Relaxed structures from a DFT study of TaBr4 adsorbed on Al-terminated Al3Ta(110)

They can include metastable forms and reference structures, such as a clean host or a free molecule. Learned potentials proposed many of the starting structures, and made any amorphous part.

A slab (Al66Br4Ta19), relaxed in rev-vdW-DF2 with the first 48 atoms held:
89
Lattice="10.8783 0 0 -2.7196 12.8247 0 0 0 25" pbc="T T F"
Al 1.36 2.138 6
Al 4.079 2.138 6
Al 6.799 2.138 6
Al 9.518 2.138 6
Al -1.36 6.412 6
Al 1.36 6.412 6
Al 4.079 6.412 6
Al 6.799 6.412 6
Al -1.36 10.687 6
Al 1.36 10.687 6
Al 4.079 10.687 6
Al 6.799 10.687 6
Al 0 0 7.36
Ta 2.72 0 7.36
Al 5.439 0 7.36
Ta 8.159 0 7.36
Ta 0 4.275 7.36
Al 2.72 4.275 7.36
Ta 5.439 4.275 7.36
Al 8.159 4.275 7.36
Al 0 8.55 7.36
Ta 2.72 8.55 7.36
Al 5.439 8.55 7.36
Ta 8.159 8.55 7.36
Al 1.36 2.138 8.72
Al 4.079 2.138 8.72
Al 6.799 2.138 8.72
Al 9.518 2.138 8.72
Al -1.36 6.412 8.72
Al 1.36 6.412 8.72
Al 4.079 6.412 8.72
Al 6.799 6.412 8.72
Al -1.36 10.687 8.72
Al 1.36 10.687 8.72
Al 4.079 10.687 8.72
Al 6.799 10.687 8.72
Ta 0 0 10.079
Al 2.72 0 10.079
Ta 5.439 0 10.079
Al 8.159 0 10.079
Al 0 4.275 10.079
Ta 2.72 4.275 10.079
Al 5.439 4.275 10.079
Ta 8.159 4.275 10.079
Ta 0 8.55 10.079
Al 2.72 8.55 10.079
Ta 5.439 8.55 10.079
Al 8.159 8.55 10.079
Al 1.362 2.133 11.392
Al 4.084 2.142 11.428
Al 6.794 2.142 11.427
Al 9.515 2.133 11.392
Al -1.361 6.417 11.392
Al 1.363 6.417 11.392
Al 4.084 6.408 11.427
Al 6.794 6.407 11.428
Al -1.36 10.687 11.413
Al 1.358 10.691 11.413
Al 4.079 10.687 11.415
Al 6.8 10.684 11.413
Ta 2.716 0.018 12.773
Ta 8.161 0.013 12.779
Ta 0 4.275 12.779
Ta 2.717 8.537 12.779
Ta 8.162 8.532 12.773
Ta 5.439 4.275 12.905
Al 2.702 4.276 12.973
Al 8.177 4.274 12.973
Al -0.001 8.576 12.991
Al 5.439 8.56 13.015
Al 2.719 12.815 13.016
Al 8.159 12.799 12.991
Al 1.333 2.115 14.015
Al 9.547 2.115 14.015
Al -1.333 6.435 14.015
Al 1.331 6.435 14.015
Al 4.058 2.064 14.14
Al 6.818 2.064 14.14
Al 4.06 6.485 14.14
Al 6.82 6.487 14.14
Al -1.36 10.687 14.052
Al 1.359 10.686 14.059
Al 4.079 10.687 14.064
Al 6.799 10.688 14.059
Ta 5.439 4.275 15.604
Br 3.675 2.572 16.62
Br 7.219 2.583 16.616
Br 3.66 5.967 16.616
Br 7.204 5.977 16.619

A slab (Al66Br4Ta19), relaxed in rev-vdW-DF2 with the first 48 atoms held:
89
Lattice="10.8783 0 0 -2.7196 12.8247 0 0 0 25" pbc="T T F"
Al 1.36 2.138 6
Al 4.079 2.138 6
Al 6.799 2.138 6
Al 9.518 2.138 6
Al -1.36 6.412 6
Al 1.36 6.412 6
Al 4.079 6.412 6
Al 6.799 6.412 6
Al -1.36 10.687 6
Al 1.36 10.687 6
Al 4.079 10.687 6
Al 6.799 10.687 6
Al 0 0 7.36
Ta 2.72 0 7.36
Al 5.439 0 7.36
Ta 8.159 0 7.36
Ta 0 4.275 7.36
Al 2.72 4.275 7.36
Ta 5.439 4.275 7.36
Al 8.159 4.275 7.36
Al 0 8.55 7.36
Ta 2.72 8.55 7.36
Al 5.439 8.55 7.36
Ta 8.159 8.55 7.36
Al 1.36 2.138 8.72
Al 4.079 2.138 8.72
Al 6.799 2.138 8.72
Al 9.518 2.138 8.72
Al -1.36 6.412 8.72
Al 1.36 6.412 8.72
Al 4.079 6.412 8.72
Al 6.799 6.412 8.72
Al -1.36 10.687 8.72
Al 1.36 10.687 8.72
Al 4.079 10.687 8.72
Al 6.799 10.687 8.72
Ta 0 0 10.079
Al 2.72 0 10.079
Ta 5.439 0 10.079
Al 8.159 0 10.079
Al 0 4.275 10.079
Ta 2.72 4.275 10.079
Al 5.439 4.275 10.079
Ta 8.159 4.275 10.079
Ta 0 8.55 10.079
Al 2.72 8.55 10.079
Ta 5.439 8.55 10.079
Al 8.159 8.55 10.079
Al 1.362 2.133 11.391
Al 4.084 2.143 11.428
Al 6.794 2.142 11.427
Al 9.516 2.133 11.392
Al 1.363 6.417 11.392
Al 4.084 6.408 11.427
Al 6.794 6.407 11.428
Al 9.516 6.417 11.392
Al -1.36 10.688 11.413
Al 1.358 10.691 11.414
Al 4.079 10.687 11.415
Al 6.8 10.684 11.413
Ta 2.716 0.018 12.773
Ta 8.162 0.012 12.779
Ta 0 4.275 12.779
Ta 2.717 8.537 12.779
Ta 8.162 8.532 12.773
Ta 5.439 4.275 12.905
Al 2.701 4.277 12.973
Al 8.176 4.275 12.973
Al -0.001 8.576 12.991
Al 5.44 8.559 13.016
Al 2.719 12.815 13.015
Al 8.16 12.798 12.99
Al 1.333 2.115 14.015
Al 9.547 2.115 14.015
Al -1.334 6.435 14.015
Al 1.33 6.435 14.015
Al 4.059 2.064 14.139
Al 6.819 2.064 14.14
Al 4.061 6.486 14.14
Al 6.82 6.485 14.14
Al -1.359 10.687 14.052
Al 1.359 10.686 14.059
Al 4.079 10.687 14.064
Al 6.799 10.688 14.058
Ta 5.438 4.274 15.603
Br 3.669 2.576 16.62
Br 7.214 2.576 16.616
Br 3.662 5.971 16.616
Br 7.207 5.97 16.619

A slab (Al66Br4Ta19, net moment 0.1 μB), relaxed in rev-vdW-DF2 with the first 48 atoms held:
89
Lattice="10.8783 0 0 -2.7196 12.8247 0 0 0 25" pbc="T T F"
Al 1.36 2.138 6
Al 4.079 2.138 6
Al 6.799 2.138 6
Al 9.518 2.138 6
Al -1.36 6.412 6
Al 1.36 6.412 6
Al 4.079 6.412 6
Al 6.799 6.412 6
Al -1.36 10.687 6
Al 1.36 10.687 6
Al 4.079 10.687 6
Al 6.799 10.687 6
Al 0 0 7.36
Ta 2.72 0 7.36
Al 5.439 0 7.36
Ta 8.159 0 7.36
Ta 0 4.275 7.36
Al 2.72 4.275 7.36
Ta 5.439 4.275 7.36
Al 8.159 4.275 7.36
Al 0 8.55 7.36
Ta 2.72 8.55 7.36
Al 5.439 8.55 7.36
Ta 8.159 8.55 7.36
Al 1.36 2.138 8.72
Al 4.079 2.138 8.72
Al 6.799 2.138 8.72
Al 9.518 2.138 8.72
Al -1.36 6.412 8.72
Al 1.36 6.412 8.72
Al 4.079 6.412 8.72
Al 6.799 6.412 8.72
Al -1.36 10.687 8.72
Al 1.36 10.687 8.72
Al 4.079 10.687 8.72
Al 6.799 10.687 8.72
Ta 0 0 10.079
Al 2.72 0 10.079
Ta 5.439 0 10.079
Al 8.159 0 10.079
Al 0 4.275 10.079
Ta 2.72 4.275 10.079
Al 5.439 4.275 10.079
Ta 8.159 4.275 10.079
Ta 0 8.55 10.079
Al 2.72 8.55 10.079
Ta 5.439 8.55 10.079
Al 8.159 8.55 10.079
Al 1.358 2.141 11.411
Al 4.081 2.143 11.411
Al 6.8 2.144 11.413
Al 9.518 2.143 11.414
Al 1.36 6.412 11.419
Al 4.083 6.412 11.415
Al 6.799 6.412 11.414
Al 9.514 6.412 11.415
Al -1.362 10.682 11.411
Al 1.361 10.684 11.411
Al 4.079 10.681 11.414
Al 6.797 10.681 11.413
Ta 8.158 0 12.777
Ta -0.003 4.267 12.788
Ta 5.444 4.262 12.78
Ta 2.722 8.558 12.788
Ta 8.154 8.563 12.78
Ta 2.719 0 12.86
Al 5.473 0.001 12.961
Al 10.843 -0.001 12.961
Al 2.72 4.269 12.966
Al 8.159 4.285 13.004
Al 5.439 8.539 13.004
Al 0 8.555 12.966
Al 6.823 2.143 14.063
Al 9.493 2.143 14.063
Al 1.303 2.168 14.101
Al 4.141 2.173 14.102
Al -1.359 6.42 14.06
Al 1.36 6.412 14.069
Al 4.079 6.404 14.06
Al 6.799 6.412 14.052
Al -1.421 10.651 14.103
Al 1.416 10.657 14.101
Al 4.104 10.682 14.063
Al 6.774 10.682 14.063
Ta 0.001 12.822 15.612
Br 2.768 2.601 16.359
Br -0.043 10.219 16.359
Br 0.441 0.028 16.756
Br 2.278 12.793 16.761

A slab (Al66Br4Ta19, net moment 0.8 μB), relaxed in rev-vdW-DF2 with the first 48 atoms held:
89
Lattice="10.8783 0 0 -2.7196 12.8247 0 0 0 25" pbc="T T F"
Al 1.36 2.138 6
Al 4.079 2.138 6
Al 6.799 2.138 6
Al 9.518 2.138 6
Al -1.36 6.412 6
Al 1.36 6.412 6
Al 4.079 6.412 6
Al 6.799 6.412 6
Al -1.36 10.687 6
Al 1.36 10.687 6
Al 4.079 10.687 6
Al 6.799 10.687 6
Al 0 0 7.36
Ta 2.72 0 7.36
Al 5.439 0 7.36
Ta 8.159 0 7.36
Ta 0 4.275 7.36
Al 2.72 4.275 7.36
Ta 5.439 4.275 7.36
Al 8.159 4.275 7.36
Al 0 8.55 7.36
Ta 2.72 8.55 7.36
Al 5.439 8.55 7.36
Ta 8.159 8.55 7.36
Al 1.36 2.138 8.72
Al 4.079 2.138 8.72
Al 6.799 2.138 8.72
Al 9.518 2.138 8.72
Al -1.36 6.412 8.72
Al 1.36 6.412 8.72
Al 4.079 6.412 8.72
Al 6.799 6.412 8.72
Al -1.36 10.687 8.72
Al 1.36 10.687 8.72
Al 4.079 10.687 8.72
Al 6.799 10.687 8.72
Ta 0 0 10.079
Al 2.72 0 10.079
Ta 5.439 0 10.079
Al 8.159 0 10.079
Al 0 4.275 10.079
Ta 2.72 4.275 10.079
Al 5.439 4.275 10.079
Ta 8.159 4.275 10.079
Ta 0 8.55 10.079
Al 2.72 8.55 10.079
Ta 5.439 8.55 10.079
Al 8.159 8.55 10.079
Al 1.36 2.139 11.427
Al 4.081 2.132 11.396
Al 6.796 2.132 11.396
Al 9.518 2.14 11.429
Al -1.36 6.412 11.418
Al 1.359 6.409 11.417
Al 4.079 6.412 11.414
Al 6.8 6.416 11.418
Al -1.359 10.684 11.429
Al 1.362 10.693 11.396
Al 4.078 10.693 11.396
Al 6.799 10.686 11.427
Ta 2.719 0.001 12.775
Ta 0.001 4.274 12.779
Ta 5.438 4.278 12.79
Ta 2.721 8.547 12.79
Ta 8.158 8.551 12.779
Ta 5.44 12.823 12.775
Al 0 0 12.854
Al 5.439 0 13.004
Al 2.721 4.272 13.008
Al 8.158 4.273 13.013
Al 0.001 8.552 13.012
Al 5.439 8.553 13.008
Al 4.098 2.12 14.022
Al 6.784 2.119 14.022
Al 1.375 10.706 14.022
Al 4.061 10.704 14.022
Al 1.341 2.169 14.136
Al 9.536 2.17 14.137
Al -1.36 6.412 14.06
Al 1.35 6.404 14.059
Al 4.08 6.412 14.055
Al 6.809 6.421 14.059
Al -1.377 10.655 14.138
Al 6.818 10.655 14.136
Ta 10.877 0 15.583
Br 1.733 1.732 16.635
Br 9.145 1.728 16.639
Br -0.989 11.097 16.64
Br 6.424 11.092 16.635
